Relaxed structures: I4/m Zr5Te4(100) on P42/mnm RuO2(100)

2 cells of Zr5Te4(100) on 6 of RuO2(100), with [001] along [01-2]; the film is strained by +1.1% and −1.3% in the plane and +0.1% along its normal. The learned potential PET-MAD placed the film on the substrate, for up to three pairs of terminations. DFT then relaxed up to 6 Å on each side of the interface, with the rest of the substrate held and the rest of the film rigid, and the same atoms of each slab alone.

The interface (72 O, 36 Ru, 24 Te and 30 Zr atoms), relaxed in r2SCAN+rVV10:
162
Lattice="6.2205 4.4686 0 -6.2205 8.9371 0 0 0 44.8" pbc="T T F"
O -0.001 1.589 7.08
O -3.111 6.057 7.08
O -0.001 6.057 7.08
O 3.109 6.058 7.08
O -3.111 10.526 7.08
O -0.001 10.526 7.08
Ru 1.554 2.157 8.008
Ru -1.556 6.625 8.008
Ru 1.554 6.625 8.008
Ru 4.665 6.625 8.008
Ru -1.556 11.094 8.008
Ru 1.555 11.094 8.008
O 0.001 3.132 8.853
O 3.112 3.132 8.853
O -3.109 7.601 8.853
O 0.001 7.601 8.853
O 3.112 7.601 8.853
O 0.001 12.069 8.853
O -1.555 5.34 9.38
O 1.555 5.34 9.38
O 4.666 5.34 9.38
O -4.665 9.808 9.38
O -1.555 9.808 9.38
O 1.555 9.808 9.38
Ru 0 0.006 10.249
Ru -3.11 4.475 10.249
Ru 0 4.475 10.249
Ru 3.11 4.475 10.249
Ru -3.11 8.943 10.249
Ru 0 8.943 10.249
O -1.554 3.604 11.117
O 1.556 3.604 11.117
O 4.666 3.604 11.117
O -4.665 8.073 11.117
O -1.555 8.073 11.117
O 1.556 8.073 11.117
O 0.001 1.369 11.628
O -3.11 5.838 11.628
O 0.001 5.838 11.628
O 3.111 5.838 11.628
O -3.11 10.306 11.628
O 0.001 10.306 11.628
Ru -1.555 2.234 12.492
Ru 1.555 2.234 12.492
Ru -4.665 6.703 12.492
Ru -1.555 6.703 12.492
Ru 1.555 6.703 12.492
Ru -1.555 11.171 12.492
O 0 3.104 13.361
O 3.11 3.104 13.361
O -3.11 7.572 13.361
O 0 7.572 13.361
O 3.11 7.572 13.361
O 0 12.041 13.361
O -1.555 5.338 13.857
O 1.555 5.338 13.857
O 4.665 5.338 13.857
O -4.665 9.806 13.857
O -1.555 9.806 13.857
O 1.555 9.806 13.857
Ru -3.093 4.484 14.728
Ru 0.006 4.463 14.731
Ru 3.117 4.459 14.728
Ru -3.119 8.932 14.718
Ru -0.012 8.957 14.713
Ru -0.005 13.388 14.727
O -1.521 3.6 15.642
O 1.563 3.623 15.635
O 4.656 3.598 15.645
O -4.678 8.059 15.594
O -1.574 8.08 15.577
O 1.565 8.142 15.564
O -0.002 5.888 16.032
O 3.153 5.881 16.019
O 0.009 1.35 16.081
O -3.104 5.842 16.116
O -3.126 10.304 16.07
O -0.026 10.319 16.102
Ru 1.588 6.782 16.849
Ru 1.559 2.215 16.914
Ru -1.537 6.74 16.932
Ru 4.683 6.648 16.982
Ru -1.594 11.149 17.011
Ru 1.539 11.181 16.98
O 0.063 7.601 17.726
O -3.14 7.534 17.826
O 3.179 7.541 17.782
O -0.068 11.98 17.882
O 0.033 2.854 18.135
O 1.609 5.398 18.091
O 3.007 2.925 18.205
O -4.666 9.613 18.334
O -1.579 9.73 18.286
O 4.591 5.277 18.367
O -1.461 5.439 18.446
O 1.532 9.848 18.421
Ru 0.303 4.594 19.248
Ru -0.038 8.866 19.181
Ru 3.073 8.934 19.179
Ru 2.9 4.601 19.273
Ru -3.026 8.8 19.279
Ru -0.111 13.297 19.305
Zr 1.246 2.151 19.766
O -1.44 7.664 19.98
O 1.559 7.782 20.011
O -1.317 3.856 20.23
O 4.324 4.032 20.471
O 1.596 4 20.682
Zr -1.579 5.821 20.681
O 0.08 1.155 21.076
Te -4.405 7.452 21.102
Te -1.422 10.118 21.258
Zr 1.455 9.045 21.473
Zr 5.488 4.012 22.019
Te 0.603 6.932 23.268
Te -2.405 4.727 23.362
Zr -4.108 7.236 23.941
Zr -0.986 9.463 23.95
Te 3.526 3.01 24.369
Te 0.426 0.761 24.47
Zr 1.739 8.819 25.304
Zr -1.358 6.616 25.35
Zr -3.348 9.555 25.957
Zr -0.286 11.777 25.978
Te 3.331 6.562 26.249
Te 0.232 4.323 26.253
Te -3.772 6.727 26.942
Te -0.661 8.962 26.942
Zr -0.186 1.609 27.206
Zr 2.924 3.844 27.206
Zr -2.194 4.426 27.86
Zr 0.916 6.66 27.86
Te -3.907 10.332 28.705
Te -0.797 12.566 28.705
Zr 0.557 3.855 29.284
Zr 3.667 6.089 29.284
Te -1.198 6.324 29.862
Te 1.912 8.559 29.862
Zr 0.204 1.046 30.715
Zr 3.314 3.28 30.715
Zr -1.81 3.872 31.364
Zr 1.3 6.106 31.364
Te -4.442 7.693 31.627
Te -1.332 9.927 31.627
Te 0.894 3.381 32.323
Te 4.004 5.616 32.323
Zr -1.723 7.162 32.631
Zr 1.388 9.396 32.631
Zr -3.768 10.041 33.292
Zr -0.658 12.275 33.292
Te -2.294 4.672 34.136
Te 0.816 6.907 34.136
Zr -4.1 7.208 34.64
Zr -0.99 9.442 34.64
Te 0.349 0.747 35.334
Te 3.459 2.982 35.334
Zr -1.439 6.773 35.954
Zr 1.672 9.008 35.954
Zr -3.277 9.347 36.595
Zr -0.167 11.582 36.595
Te -3.745 6.709 37.735
Te -0.635 8.943 37.735

The strained slab of I4/m Zr5Te4(100) alone (24 Te and 30 Zr atoms), relaxed in r2SCAN+rVV10:
54
Lattice="6.2205 4.4686 0 -6.2205 8.9371 0 0 0 30.24" pbc="T T F"
Te -4.473 7.796 6.683
Te -1.363 10.031 6.684
Zr -1.836 7.401 7.81
Zr 1.273 9.635 7.81
Zr -3.685 9.99 8.448
Zr -0.574 12.225 8.447
Te -2.357 4.834 9.102
Te 0.753 7.068 9.102
Zr -4.134 7.324 9.752
Zr -1.024 9.559 9.752
Te 0.296 0.899 10.271
Te 3.407 3.133 10.271
Zr -1.345 6.701 11.146
Zr 1.765 8.936 11.146
Zr -3.405 9.61 11.77
Zr -0.295 11.844 11.77
Te 0.21 4.432 12.079
Te 3.32 6.666 12.079
Te -3.783 6.824 12.777
Te -0.673 9.059 12.777
Zr -0.198 1.706 13.041
Zr 2.912 3.941 13.041
Zr -2.206 4.523 13.695
Zr 0.904 6.757 13.695
Te -3.919 10.429 14.54
Te -0.809 12.663 14.54
Zr 0.545 3.952 15.119
Zr 3.656 6.186 15.119
Te -1.21 6.421 15.697
Te 1.9 8.656 15.697
Zr 0.192 1.143 16.55
Zr 3.303 3.377 16.55
Zr -1.821 3.969 17.199
Zr 1.289 6.203 17.199
Te -4.454 7.79 17.462
Te -1.344 10.024 17.462
Te 0.882 3.478 18.158
Te 3.993 5.713 18.158
Zr -1.734 7.259 18.466
Zr 1.376 9.493 18.466
Zr -3.78 10.138 19.127
Zr -0.669 12.372 19.127
Te -2.305 4.769 19.971
Te 0.805 7.004 19.971
Zr -4.112 7.305 20.475
Zr -1.002 9.539 20.475
Te 0.337 0.844 21.169
Te 3.447 3.079 21.169
Zr -1.45 6.87 21.789
Zr 1.66 9.105 21.789
Zr -3.289 9.444 22.43
Zr -0.179 11.679 22.43
Te -3.757 6.806 23.57
Te -0.646 9.04 23.57
